Tetragonal Sr2BiBr2 from first principles

This crystal was derived from Sr2BiF2 (I4/mmm; itself a constructed crystal) by replacing F by Br.

We optimised the atoms and lattice with plane-wave r2SCAN in our DFT code, keeping the symmetry. For comparison we relaxed it with the hybrid HSE06 (our DFT code), PBEsol (our DFT code) and the machine-learned potential SevenNet-0.

Computing times, on virtual CPUs of a shared AMD EPYC server
Method | k-points | One run
r2SCAN (our DFT code) | 9×9×9 | 50 s on 1 CPU
r2SCAN (VASP) | 9×9×9 | not given
PBEsol (our DFT code) | 9×9×9 | 32 s on 1 CPU
r2SCAN (our DFT code, second run) | 9×9×9 | 32 s on 1 CPU
HSE06 (our DFT code) | 7×7×7 | 30 s on 6 CPUs
SevenNet-0 | n/a | under 1 s on 1 CPU
One run is the wall time to compute the 5-atom cell from scratch, at fixed geometry with those k-points, plus any analysis of its bands, orbitals and charges, which differs between methods.

A machine-learned potential finds that this structure, once disturbed, distorts and gains at least 132 meV per atom. The formation energy's elemental references include the Br2 molecule. HSE06 tends to make a metal's bands too wide and its moments too large, so a GGA is often nearer to measurement. The density of states is a broadened average over interpolated bands, and can be 20% or more from the value at the Fermi level itself.

The crystal is tetragonal (I4/mmm). Its primitive cell in extended XYZ format, in Å:
5
Lattice="-4.7568 0 0 0 4.7568 0 2.3784 -2.3784 -8.0738" pbc="T T T"
Br -2.378 0 -4.037
Br 0 2.378 -4.037
Sr -2.378 2.378 -2.115
Sr 0 0 -5.959
Bi 0 0 0

Property | r2SCAN | HSE06 | PBEsol | SevenNet-0
Formation energy (eV/atom) | −1.638 | −1.496 | −1.451 | −1.507
Volume per atom (Å³) | 36.54 | 36.65 | 34.88 | 36.72
Bulk modulus (GPa) | n/a | n/a | n/a | 33
Density of states at E_F (states/eV per atom) | 0.48 | 0.25 | 0.52 | n/a
Highest phonon at Γ (cm⁻¹) | 174 | 169 | 173 | 156

It has no band gap in r2SCAN, and the states at the Fermi level are mainly Bi p. It has none in HSE06 either. With 12×12×12 k-points in place of 9×9×9, r2SCAN gives a density of states at E_F of 0.54 states/eV per atom. GAM in the program VASP disagrees on the volume per atom, giving 39.50 Å³.

At 0 K, r2SCAN finds no imaginary vibration at the zone centre, though PBEsol finds almost no stiffness against one strain.